Relaxed point defects in Er4Ir3Pt9 (Pm-3m)

Each is one defect in a periodic cell, named by the atoms that it adds and removes. Nearby atoms may have rearranged, and its site needn't be the most stable one. Unless it was free, the lattice is the bulk crystal's, which may come from another functional.

One interstitial C atom (CEr8Ir6Pt18, net moment 1.4 μB), relaxed in r2SCAN with the lattice free:
33
Lattice="8.1319 0 0 0 8.1319 0 8.1319 8.1319 8.1319" pbc="T T T"
Er 2.044 2.042 2.041
Er 6.092 2.042 2.041
Pt 4.068 4.067 2.031
Pt 8.134 4.067 2.028
Er 2.044 6.091 2.041
Er 6.092 6.091 2.041
Pt 4.068 8.132 2.028
Ir 8.134 8.132 2.069
Pt 6.102 4.067 4.065
Pt 10.166 4.067 4.065
Pt 4.068 6.1 4.065
Pt 8.134 6.103 4.065
Pt 6.105 8.132 4.065
Pt 10.164 8.132 4.065
Pt 4.068 10.165 4.065
Pt 8.134 10.162 4.065
Er 6.092 6.091 6.089
Er 10.176 6.091 6.089
Ir 8.134 8.132 6.06
Pt 12.2 8.132 6.101
Er 6.092 10.174 6.089
Er 10.176 10.174 6.089
Pt 8.134 12.198 6.101
Pt 12.2 12.198 6.099
C 8.134 8.132 8.131
Ir 10.205 8.132 8.131
Ir 14.195 8.132 8.131
Ir 8.134 10.203 8.131
Pt 12.2 10.162 8.131
Pt 10.164 12.198 8.131
Pt 14.237 12.198 8.131
Ir 8.134 14.194 8.131
Pt 12.2 14.235 8.131
